Relaxed surfaces of DyP (Fm-3m)

Miller indices refer to the conventional cell with roughly a = 5.7 Å. A slab's termination, or an adsorbate's site, needn't be the most stable one. Unless it was free, the lattice is the bulk crystal's, which may come from another functional.

A (100) slab (3 Dy and 3 P atoms), relaxed in RPBE:
6
Lattice="4.0415 0 0 0 4.0415 0 0 0 21.0555" pbc="T T F"
P 2.021 2.021 7.637
Dy 0 0 7.77
P 0 0 10.528
Dy 2.021 2.021 10.528
Dy 0 0 13.285
P 2.021 2.021 13.419
